Relaxed surfaces of CaKCu2Sb2 (P-3m1)

Miller indices refer to the conventional cell with roughly a = 4.3 Å, c = 9.6 Å. A slab's termination, or an adsorbate's site, needn't be the most stable one. Unless it was free, the lattice is the bulk crystal's, which may come from another functional.

A (0001) slab (4 Ca, 8 Cu, 4 K and 8 Sb atoms), relaxed in r2SCAN+rVV10:
24
Lattice="4.3508 0 0 0 7.5359 0 0 0 34.6184" pbc="T T F"
K 0 7.484 8.125
Sb 0 2.534 10.313
Sb 2.175 6.259 10.408
Cu 2.175 1.263 10.523
Cu 0 5.022 10.56
Ca 2.175 3.743 12.539
Ca 0 0.024 12.557
Cu 0 2.51 14.591
Cu 2.175 6.277 14.565
Sb 2.175 1.256 14.729
Sb 0 5.024 14.699
K 2.175 3.778 17.307
K 0 7.525 17.312
Sb 0 2.512 19.89
Sb 2.175 6.279 19.919
Cu 2.175 1.258 20.027
Cu 0 5.027 20.054
Ca 0 0.024 22.08
Ca 2.175 3.744 22.061
Cu 0 2.505 24.096
Cu 2.175 6.282 24.059
Sb 0 5.045 24.21
Sb 2.175 1.234 24.306
K 2.175 3.82 26.494

A (0001) slab (2 Ca, 4 Cu, 2 K and 4 Sb atoms), relaxed in r2SCAN+rVV10 with the first 5 atoms held:
12
Lattice="4.3508 0 0 -2.1754 3.7679 0 0 0 32.022" pbc="T T F"
Sb 2.175 1.256 12.116
K 0 0 14.713
Sb 0 2.512 17.309
Cu 2.175 1.256 17.448
Ca 0 0 19.477
Sb 0 2.512 7.737
Cu 2.175 1.256 7.882
Ca 0 0 9.899
Cu 0 2.512 11.943
Cu 0 2.512 21.453
Sb 2.175 1.256 21.612
K 0 0 23.91

A (11-22) slab (6 Ca, 12 Cu, 6 K and 12 Sb atoms), relaxed in r2SCAN+rVV10:
36
Lattice="7.5359 0 0 0 10.4755 0 0 0 27.2556" pbc="T T F"
Sb 2.512 7.242 7.943
K 3.785 3.863 8.384
Cu 4.779 8.05 8.689
Ca 0.008 8.748 8.88
Sb 5.056 0.077 9.424
Cu 2.771 9.455 9.351
Sb 6.208 5.992 9.683
Cu 1.235 6.052 9.785
K 7.446 2.558 10.506
Ca 3.722 7.618 11.174
Cu 6.243 9.69 11.526
Cu 4.984 4.958 11.647
Sb 1.275 9.823 11.567
Sb 2.428 4.787 11.661
K 3.77 1.578 12.532
Ca 7.52 6.904 12.643
Sb 6.213 3.911 13.565
Cu 2.535 8.898 13.565
Cu 1.233 3.921 13.69
Sb 5.091 8.908 13.691
Ca 3.783 5.915 14.612
K 7.534 0.766 14.724
Cu 6.319 7.861 15.608
Sb 1.34 8.032 15.595
Sb 2.493 2.996 15.688
Cu 5.06 3.129 15.729
Ca 0.046 5.201 16.081
K 3.858 10.262 16.749
Cu 2.533 6.767 17.47
Sb 5.096 6.827 17.573
Sb 6.248 2.266 17.831
Cu 0.997 3.364 17.904
Ca 3.76 4.072 18.375
Cu 6.524 4.769 18.566
K 7.519 8.956 18.872
Sb 1.256 5.577 19.313
